Relaxed point defects in Sr6ScAlB6O18 (R-3)

Each is one defect in a periodic cell, named by the atoms that it adds and removes. Nearby atoms may have rearranged, and its site needn't be the most stable one. Unless it was free, the lattice is the bulk crystal's, which may come from another functional.

One interstitial Cu atom (Al4B24CuO72Sc4Sr24, charge +1), loosely relaxed in r2SCAN:
129
Lattice="-6.0199 -10.4267 0 6.0199 -10.4267 0 0 -6.9512 12.0021" pbc="T T T"
Sc -0.02 -20.801 0.04
Sr 2.385 -11.887 0.234
Sr 0.562 -16.931 0.26
Sr -2.941 -12.874 0.268
O -1.18 -15.006 0.483
O 1.539 -14.376 0.454
O -0.38 -12.362 0.46
B 0.438 -8.864 0.833
B -1.895 -6.331 0.856
B 1.459 -5.59 0.853
O 1.433 -9.708 1.248
O 0.586 -19.226 1.304
O -4.96 -11.716 1.286
O 4.332 -10.677 1.3
O -3.105 -6.805 1.288
O 1.665 -4.308 1.289
Al 0.003 -13.925 1.481
O -1.47 -18.069 1.72
O 4.337 -13.042 1.716
O -2.919 -10.536 1.7
O -0.594 -8.515 1.706
O 1.666 -6.668 1.712
O -1.061 -5.62 1.714
B -4.13 -10.998 2.143
B -0.459 -18.876 2.16
B 4.545 -11.761 2.153
O 0.367 -15.472 2.515
O -1.526 -13.423 2.527
O 1.167 -12.825 2.466
Sr -0.605 -10.874 2.568
Sr 2.929 -14.958 2.737
Sr -2.378 -15.907 2.757
Sc 0.004 -6.941 3.008
Sr 3.075 -9.348 3.246
Sr 0.563 -3.047 3.244
Sr -3.68 -8.373 3.262
O -0.391 -19.268 3.48
O 4.857 -11.518 3.474
O -4.492 -10.864 3.468
B 0.432 -15.838 3.844
B -1.888 -13.257 3.847
B 1.477 -12.566 3.777
O 1.727 -11.28 4.162
O 1.438 -16.647 4.291
O -3.095 -13.717 4.297
O 1.039 -8.273 4.339
O -1.68 -7.165 4.3
O 0.607 -5.348 4.287
Al -0.011 -20.835 4.484
O -2.93 -17.522 4.728
O -0.615 -15.473 4.695
O 4.565 -14.623 4.698
O 1.652 -13.617 4.674
O -1.055 -12.498 4.693
O -1.794 -9.52 4.65
B -1.497 -8.259 5.134
B -0.444 -5.004 5.136
B 1.884 -7.558 5.19
O 0.352 -22.404 5.515
O -1.527 -20.377 5.524
O 1.147 -19.734 5.522
Sr -0.585 -17.798 5.724
Sr 3.673 -12.485 5.692
Sr -3.167 -11.459 5.722
Sr 0.192 -10.348 5.778
Sc 0.003 -13.92 5.981
Sr 3.077 -16.327 6.246
Sr -3.656 -15.322 6.225
O -1.137 -8.087 6.456
O 1.554 -7.373 6.523
O -0.381 -5.377 6.467
B 0.423 -22.78 6.844
B -1.899 -20.305 6.836
B 1.446 -19.479 6.846
O 2.962 -10.571 7.204
O 1.652 -18.198 7.278
O 1.072 -15.192 7.267
O -1.67 -14.125 7.271
O -4.586 -13.172 7.269
O 0.583 -12.325 7.262
Al -0.006 -6.92 7.474
O -0.604 -22.414 7.706
O 1.636 -20.554 7.71
O -1.211 -19.533 7.745
O -1.577 -16.474 7.661
O 3.117 -14.027 7.719
O -1.462 -11.141 7.681
Cu 1.609 -9.579 7.864
B -1.43 -15.192 8.123
B 1.898 -14.482 8.133
B -0.44 -11.943 8.13
O 4.487 -16.928 8.512
O -4.859 -16.232 8.544
O 0.346 -8.458 8.603
Sr -0.58 -24.714 8.738
Sr 3.643 -19.402 8.726
Sr -2.906 -18.051 8.89
Sc -0.026 -20.839 9.008
Sr -2.943 -12.832 9.236
Sr 0.628 -16.911 9.269
Sr 2.389 -11.984 9.324
O -1.187 -14.971 9.464
O 1.525 -14.361 9.461
O -0.363 -12.304 9.462
B 4.128 -16.78 9.84
B -4.603 -15.962 9.88
B 0.425 -8.833 9.959
O 1.06 -22.136 10.266
O -1.692 -21.123 10.303
O 0.577 -19.238 10.269
O 2.916 -17.243 10.276
O -4.393 -14.681 10.294
O 1.436 -9.666 10.333
Al -0.014 -13.874 10.498
O -1.671 -23.483 10.724
O 3.11 -20.961 10.697
O -4.366 -17.034 10.745
O 4.949 -16.05 10.696
O -1.397 -17.987 10.779
O -0.624 -8.498 10.774
B 1.898 -21.432 11.128
B -1.47 -22.199 11.158
B -0.426 -18.875 11.158
O 0.365 -15.42 11.517
O -1.542 -13.402 11.525
O 1.164 -12.782 11.524
Sr -2.394 -15.845 11.798
Sr 2.937 -14.943 11.754
Sr -0.59 -10.842 11.758

One interstitial Cu atom (Al4B24CuO72Sc4Sr24, charge +3), relaxed in r2SCAN:
129
Lattice="-6.0199 -10.4267 0 6.0199 -10.4267 0 0 -6.9512 12.0021" pbc="T T T"
Sc 6.01 -10.427 0.005
Sr 0.538 -16.981 0.228
Sr -2.95 -12.896 0.324
Sr 2.387 -11.911 0.275
O -1.188 -15.026 0.491
O 1.549 -14.366 0.543
O -0.429 -12.368 0.548
B 0.418 -8.941 0.75
B -1.948 -6.347 0.777
B 1.441 -5.621 0.857
O 1.392 -9.779 1.2
O -3.146 -6.818 1.238
O 0.562 -19.261 1.303
O -4.965 -11.741 1.303
O 4.341 -10.723 1.283
O 1.647 -4.355 1.34
Al -0.022 -13.921 1.536
O -0.653 -8.61 1.595
O -1.109 -5.646 1.647
O -1.501 -18.102 1.694
O -2.931 -10.536 1.706
O 1.63 -6.722 1.694
O 4.366 -13.066 1.81
B -0.479 -18.89 2.146
B -4.136 -10.995 2.137
B 4.543 -11.765 2.181
O 0.351 -15.487 2.531
O 1.12 -12.792 2.542
O -1.592 -13.493 2.581
Sr -2.361 -15.937 2.711
Sr 2.93 -14.982 2.718
Sr -0.627 -10.873 2.705
Sc -0.138 -7.073 2.815
Sr 2.973 -9.386 3.038
Sr -3.686 -8.379 3.221
Sr 0.603 -3.026 3.246
O -0.412 -19.226 3.489
O 4.797 -11.451 3.512
O -4.503 -10.853 3.469
B 1.448 -12.56 3.849
B 0.43 -15.836 3.859
B -1.941 -13.337 3.908
O 0.921 -8.33 4.109
O 1.456 -16.63 4.308
O 1.699 -11.285 4.301
O -1.698 -7.228 4.28
Al 0.009 -20.764 4.418
O -3.156 -13.795 4.378
O 4.989 -14.826 4.546
O 0.886 -5.942 4.488
O -2.991 -17.748 4.73
O -0.622 -15.49 4.716
O 1.677 -13.649 4.701
O -1.109 -12.587 4.746
O -1.74 -9.588 4.706
B 1.515 -7.315 4.881
B -1.501 -8.31 5.135
B -0.243 -5.3 5.167
O 0.27 -22.279 5.503
O 1.151 -19.721 5.544
Sr 3.62 -12.485 5.613
O -1.519 -20.199 5.656
Sr -3.143 -11.446 5.739
Sr -0.357 -17.667 5.849
Sc -0.012 -13.904 6.004
Cu 2.999 -8.689 6.005
Sr 0.331 -10.138 6.161
Sr 3.124 -16.358 6.266
Sr -3.646 -15.324 6.39
O 1.495 -7.607 6.353
O -1.173 -8.086 6.465
O -0.292 -5.528 6.505
B 0.222 -22.507 6.841
B 1.48 -19.497 6.874
B -1.538 -20.491 7.128
O 1.718 -18.219 7.303
O 1.085 -15.22 7.264
O -1.703 -14.157 7.306
O 0.597 -12.317 7.292
O 2.967 -10.058 7.277
O 1.01 -23.408 7.46
O -0.907 -21.864 7.52
O 3.132 -14.01 7.631
Al -0.033 -7.041 7.592
O 1.675 -20.58 7.728
O -1.724 -16.52 7.707
O -1.48 -11.179 7.699
O -0.944 -19.477 7.901
B 1.918 -14.47 8.101
B -0.455 -11.972 8.149
B -1.473 -15.245 8.16
O 4.478 -16.954 8.54
O -4.82 -16.354 8.497
O 0.391 -8.579 8.519
Sr -0.628 -24.783 8.766
Sr 3.664 -19.43 8.785
Sr -2.998 -18.418 8.97
Sc 0.115 -20.735 9.195
Sr 0.603 -16.932 9.306
Sr -2.951 -12.827 9.292
Sr 2.335 -11.872 9.299
O 1.568 -14.315 9.428
O -1.144 -15.015 9.467
O -0.375 -12.321 9.477
B -4.565 -16.042 9.828
B 4.113 -16.812 9.872
B 0.457 -8.916 9.863
O -4.388 -14.741 10.2
O -1.653 -21.084 10.318
O 2.908 -17.272 10.303
O 1.48 -9.702 10.315
O 1.084 -22.163 10.364
O 0.63 -19.198 10.416
Al -0.001 -13.885 10.474
O -1.67 -23.452 10.672
O -4.362 -17.084 10.726
O 4.943 -16.068 10.707
O -0.583 -8.544 10.707
O 3.123 -20.989 10.773
O -1.416 -18.028 10.811
B -1.465 -22.186 11.154
B 1.925 -21.461 11.233
B -0.441 -18.865 11.26
O 0.403 -15.438 11.462
O -1.572 -13.443 11.467
O 1.164 -12.781 11.52
Sr -2.411 -15.893 11.739
Sr 2.924 -14.911 11.691
Sr -0.559 -10.831 11.78

One interstitial Cu atom (Al4B24CuO72Sc4Sr24, charge -1), loosely relaxed in r2SCAN:
129
Lattice="-6.0199 -10.4267 0 6.0199 -10.4267 0 0 -6.9512 12.0021" pbc="T T T"
Sc -0.032 -20.709 0.076
Sr 0.596 -16.912 0.229
Sr 2.414 -11.879 0.207
Sr -2.905 -12.846 0.309
O 1.549 -14.372 0.429
O -1.168 -14.992 0.456
O -0.357 -12.338 0.465
B 0.442 -8.891 0.838
B 1.455 -5.589 0.812
B -1.885 -6.365 0.857
O 1.651 -4.302 1.239
O 0.609 -19.159 1.339
O -4.946 -11.654 1.294
O 4.318 -10.647 1.317
O 1.451 -9.71 1.271
O -3.099 -6.811 1.315
Al 0.013 -13.909 1.467
O -1.476 -18.059 1.732
O 4.355 -13.028 1.679
O -2.886 -10.522 1.738
O -0.586 -8.533 1.712
O 1.667 -6.654 1.693
O -1.054 -5.631 1.704
B 4.551 -11.753 2.136
B -0.449 -18.836 2.188
B -4.112 -10.969 2.161
O 0.391 -15.47 2.479
O -1.524 -13.447 2.501
O 1.178 -12.828 2.464
Sr -2.371 -15.905 2.741
Sr 2.942 -14.927 2.706
Sr -0.558 -10.865 2.681
Sc 0.011 -6.944 2.994
Sr 0.549 -3.04 3.198
Sr 3.085 -9.376 3.256
Sr -3.632 -8.385 3.281
O -0.396 -19.252 3.497
O 4.868 -11.525 3.459
O -4.479 -10.835 3.482
B 0.441 -15.85 3.812
B -1.893 -13.296 3.824
B 1.481 -12.601 3.789
O 1.463 -16.654 4.249
O -3.113 -13.758 4.246
O 1.737 -11.314 4.186
O 1.064 -8.265 4.307
O -1.637 -7.205 4.328
O 0.598 -5.339 4.256
Al -0.012 -20.838 4.493
O -0.618 -15.53 4.647
O -2.922 -17.513 4.715
O 4.563 -14.604 4.67
O 1.66 -13.663 4.657
O -1.07 -12.564 4.674
O -1.672 -9.559 4.71
B -0.447 -4.985 5.11
B -1.418 -8.292 5.177
B 1.891 -7.548 5.176
O 0.338 -22.406 5.492
O -1.553 -20.389 5.496
O 1.15 -19.741 5.519
Sr -0.569 -17.789 5.736
Sr 3.62 -12.452 5.698
Sr -3.122 -11.478 5.716
Sc -0.046 -13.918 6.031
Sr 0.46 -10.268 5.993
Sr 3.088 -16.331 6.235
Sr -3.672 -15.345 6.221
O -0.382 -5.352 6.44
O -1.087 -8.078 6.504
O 1.539 -7.364 6.496
B 0.407 -22.798 6.814
B -1.929 -20.274 6.822
B 1.461 -19.494 6.842
O -4.61 -13.193 7.231
O 0.591 -12.475 7.218
O 2.882 -10.331 7.23
O 1.698 -18.215 7.257
O 1.067 -15.289 7.254
O -1.71 -14.319 7.268
Al 0.02 -6.853 7.496
O -1.608 -11.36 7.592
O -0.63 -22.442 7.681
O 1.649 -20.564 7.707
O -1.103 -19.566 7.693
O -1.619 -16.652 7.703
O 3.09 -14.065 7.676
B -1.479 -15.365 8.143
B 1.871 -14.543 8.105
B -0.326 -11.753 8.208
O 4.454 -16.844 8.495
O -4.818 -16.101 8.499
Sr -0.576 -24.721 8.737
Cu 0.592 -10.072 8.691
Sr -2.279 -9.057 8.673
Sr -3.037 -18.366 8.764
O 0.451 -8.099 8.766
Sc -0.012 -20.853 8.975
Sr -2.895 -12.883 9.138
Sr 0.593 -16.977 9.232
Sr 2.433 -12.036 9.162
O 1.529 -14.427 9.443
O -1.21 -15.128 9.481
O -0.482 -12.511 9.452
B 4.095 -16.759 9.828
B -4.566 -15.904 9.847
B 0.471 -8.511 10.1
O 1.088 -22.141 10.236
O -1.704 -21.139 10.267
O 0.569 -19.268 10.268
O 2.896 -17.253 10.263
O -4.37 -14.639 10.313
Al -0.038 -13.94 10.449
O 1.525 -9.324 10.481
O -1.658 -23.491 10.718
O 3.123 -20.949 10.681
O -1.459 -18.08 10.742
O -4.41 -16.978 10.721
O 4.903 -16.017 10.698
O -0.66 -8.38 10.871
B -1.479 -22.2 11.135
B 1.914 -21.434 11.098
B -0.447 -18.904 11.144
O 0.373 -15.473 11.515
O -1.535 -13.488 11.543
O 1.184 -12.809 11.486
Sr -0.55 -10.854 11.604
Sr -2.375 -15.903 11.737
Sr 2.911 -14.926 11.732

One interstitial Cu atom (Al4B24CuO72Sc4Sr24, atomic moments summing to 0.7 μB), loosely relaxed in r2SCAN:
129
Lattice="-6.0199 -10.4267 0 6.0199 -10.4267 0 0 -6.9512 12.0021" pbc="T T T"
Sc -0.036 -20.725 0.079
Sr 0.593 -16.915 0.244
Sr 2.388 -11.868 0.216
Sr -2.913 -12.848 0.288
O 1.553 -14.36 0.433
O -1.164 -14.998 0.466
O -0.37 -12.342 0.455
B 0.44 -8.883 0.831
B -1.888 -6.357 0.838
B 1.461 -5.582 0.809
O 1.649 -4.296 1.241
O 0.602 -19.179 1.334
O -4.957 -11.672 1.293
O 4.318 -10.653 1.319
O 1.447 -9.704 1.263
O -3.099 -6.818 1.282
Al 0.012 -13.91 1.473
O -1.476 -18.065 1.731
O 4.35 -13.028 1.693
O -2.901 -10.527 1.722
O -0.594 -8.526 1.697
O 1.666 -6.653 1.681
O -1.06 -5.626 1.691
B 4.549 -11.753 2.148
B -0.452 -18.845 2.185
B -4.121 -10.979 2.157
O 0.39 -15.47 2.489
O -1.532 -13.439 2.502
O 1.168 -12.813 2.468
Sr -2.375 -15.909 2.742
Sr 2.934 -14.94 2.711
Sr -0.575 -10.857 2.668
Sc 0.006 -6.941 2.984
Sr 3.086 -9.363 3.247
Sr 0.563 -3.038 3.224
Sr -3.636 -8.38 3.263
O -0.394 -19.262 3.496
O 4.865 -11.523 3.47
O -4.482 -10.847 3.482
B 0.444 -15.859 3.814
B -1.896 -13.289 3.826
B 1.474 -12.582 3.789
O 1.724 -11.298 4.197
O 1.461 -16.662 4.256
O -3.112 -13.749 4.256
O 1.068 -8.258 4.293
O -1.649 -7.209 4.312
O 0.598 -5.347 4.262
Al -0.012 -20.836 4.503
O -2.921 -17.501 4.725
O -0.612 -15.525 4.656
O 4.566 -14.611 4.674
O 1.66 -13.646 4.659
O -1.066 -12.563 4.679
O -1.67 -9.567 4.702
B -0.445 -4.994 5.115
B -1.439 -8.294 5.162
B 1.892 -7.544 5.168
O 0.346 -22.4 5.518
O -1.565 -20.393 5.515
O 1.152 -19.739 5.524
Sr -0.573 -17.797 5.734
Sr 3.649 -12.463 5.693
Sr -3.114 -11.469 5.725
Sc -0.032 -13.942 5.981
Sr 0.492 -10.189 5.998
Sr 3.085 -16.338 6.222
Sr -3.671 -15.343 6.22
O -0.376 -5.365 6.445
O -1.119 -8.075 6.493
O 1.532 -7.393 6.492
B 0.409 -22.792 6.84
B -1.944 -20.276 6.838
B 1.463 -19.495 6.846
O 1.06 -15.276 7.25
O 0.584 -12.448 7.204
O 2.861 -10.337 7.247
O 1.687 -18.217 7.275
O -1.7 -14.251 7.258
O -4.6 -13.181 7.264
Al 0.004 -6.883 7.482
O -1.522 -11.245 7.621
O -0.636 -22.445 7.704
O 1.661 -20.57 7.708
O -1.121 -19.565 7.708
O -1.646 -16.593 7.706
O 3.1 -14.079 7.671
B -1.474 -15.304 8.134
B 1.877 -14.545 8.099
B -0.365 -11.888 8.127
O 4.46 -16.849 8.5
O -4.834 -16.164 8.501
Sr -0.56 -24.736 8.725
Sr 3.679 -19.403 8.705
Cu 0.715 -10.188 8.72
O 0.379 -8.214 8.718
Sr -3.058 -18.347 8.75
Sc -0.003 -20.846 8.986
Sr 0.583 -16.965 9.246
Sr -2.902 -12.855 9.184
Sr 2.563 -12.09 9.162
O 1.536 -14.408 9.434
O -0.428 -12.433 9.435
O -1.19 -15.054 9.464
B 4.1 -16.749 9.833
B -4.572 -15.953 9.843
B 0.428 -8.557 10.075
O 1.093 -22.144 10.249
O -1.688 -21.137 10.281
O 0.574 -19.26 10.266
O 2.898 -17.241 10.262
O -4.352 -14.686 10.3
Al -0.011 -13.912 10.461
O 1.471 -9.402 10.452
O -1.636 -23.493 10.718
O 3.131 -20.946 10.684
O -1.462 -18.077 10.724
O -4.418 -17.036 10.708
O 4.915 -16.018 10.701
O -0.681 -8.399 10.861
B -1.459 -22.201 11.147
B 1.921 -21.428 11.107
B -0.451 -18.901 11.136
O 0.372 -15.454 11.509
O -1.53 -13.451 11.518
O 1.191 -12.792 11.477
Sr -2.373 -15.901 11.735
Sr 2.918 -14.932 11.75
Sr -0.57 -10.832 11.7

One interstitial Cu atom (Al4B24CuO72Sc4Sr24, charge +2, atomic moments summing to 1 μB), loosely relaxed in r2SCAN:
129
Lattice="-6.0199 -10.4267 0 6.0199 -10.4267 0 0 -6.9512 12.0021" pbc="T T T"
Sc 6.008 -10.428 0.003
Sr 0.538 -16.978 0.242
Sr -2.946 -12.901 0.317
Sr 2.382 -11.908 0.266
O -1.184 -15.027 0.487
O 1.546 -14.364 0.532
O -0.426 -12.369 0.537
B 0.422 -8.935 0.764
B -1.947 -6.351 0.789
B 1.437 -5.622 0.859
O 1.404 -9.766 1.211
O -3.146 -6.825 1.243
O 0.563 -19.267 1.303
O -4.969 -11.743 1.297
O 4.34 -10.714 1.289
O 1.641 -4.355 1.339
Al -0.024 -13.927 1.533
O -0.649 -8.605 1.606
O -1.498 -18.106 1.691
O -2.935 -10.544 1.708
O 1.627 -6.724 1.692
O -1.108 -5.645 1.653
O 4.353 -13.063 1.781
B -0.478 -18.897 2.149
B -4.144 -11.001 2.14
B 4.543 -11.769 2.176
O 0.354 -15.487 2.535
O 1.118 -12.795 2.54
O -1.591 -13.497 2.574
Sr -2.371 -15.957 2.741
Sr 2.925 -14.977 2.725
Sr -0.627 -10.87 2.716
Sc -0.133 -7.064 2.849
Sr 2.98 -9.358 3.076
Sr -3.697 -8.389 3.227
Sr 0.598 -3.028 3.254
O -0.414 -19.239 3.49
O 4.808 -11.477 3.504
O -4.514 -10.855 3.467
B 1.444 -12.554 3.848
B 0.432 -15.841 3.862
B -1.94 -13.342 3.902
O 0.924 -8.3 4.141
O 1.454 -16.639 4.308
O 1.68 -11.274 4.291
O -1.72 -7.236 4.274
O -3.153 -13.802 4.366
Al -0.01 -20.782 4.463
O 4.917 -14.798 4.548
O 0.829 -5.884 4.482
O -3.008 -17.628 4.706
O -0.613 -15.49 4.722
O 1.677 -13.639 4.702
O -1.107 -12.594 4.739
O -1.722 -9.598 4.7
B 1.54 -7.272 4.912
B -1.514 -8.315 5.134
B -0.288 -5.254 5.169
O 0.325 -22.33 5.501
O 1.187 -19.725 5.543
O -1.468 -20.299 5.638
Sr 3.617 -12.455 5.633
Sr -3.13 -11.436 5.746
Sr -0.396 -17.707 5.827
Sc -0.011 -13.903 6.005
Cu 3.001 -8.69 6.005
Sr 0.376 -10.1 6.185
Sr 3.104 -16.37 6.265
Sr -3.641 -15.353 6.378
O 1.447 -7.509 6.372
O -1.211 -8.081 6.466
O -0.349 -5.478 6.51
B 0.263 -22.554 6.841
B 1.491 -19.49 6.875
B -1.562 -20.536 7.098
O 1.699 -18.208 7.311
O 1.084 -15.213 7.27
O -1.7 -14.168 7.308
O 0.591 -12.316 7.288
O 2.986 -10.179 7.303
O -0.853 -21.924 7.529
O -4.942 -13.01 7.463
Al -0.013 -7.025 7.547
O 3.13 -14.005 7.643
O 1.696 -20.569 7.735
O -1.703 -16.533 7.718
O -1.477 -11.166 7.702
O -0.947 -19.508 7.868
B 1.917 -14.465 8.108
B -0.455 -11.965 8.148
B -1.467 -15.253 8.161
O 4.491 -16.951 8.541
O -4.831 -16.329 8.505
O 0.391 -8.568 8.519
Sr -0.623 -24.778 8.757
Sr 3.672 -19.417 8.782
Sr -3.001 -18.448 8.933
Sc 0.11 -20.743 9.162
Sr 0.604 -16.938 9.294
Sr -2.949 -12.828 9.284
Sr 2.347 -11.852 9.268
O 1.568 -14.31 9.436
O -1.142 -15.012 9.47
O -0.377 -12.319 9.475
B -4.566 -16.037 9.833
B 4.121 -16.806 9.869
B 0.455 -8.911 9.861
O -4.376 -14.742 10.227
O -1.651 -21.083 10.316
O 2.912 -17.262 10.3
O 1.475 -9.701 10.318
O 1.084 -22.162 10.356
O 0.626 -19.202 10.402
Al 0 -13.881 10.476
O -1.666 -23.452 10.669
O -4.363 -17.092 10.719
O 4.946 -16.063 10.712
O -0.587 -8.541 10.706
O 3.123 -20.983 10.766
O -1.428 -18.041 10.797
B -1.461 -22.185 11.15
B 1.923 -21.456 11.22
B -0.445 -18.872 11.244
O 0.403 -15.438 11.471
O -1.57 -13.443 11.477
O 1.16 -12.78 11.521
Sr -2.405 -15.901 11.74
Sr 2.925 -14.907 11.689
Sr -0.563 -10.828 11.767
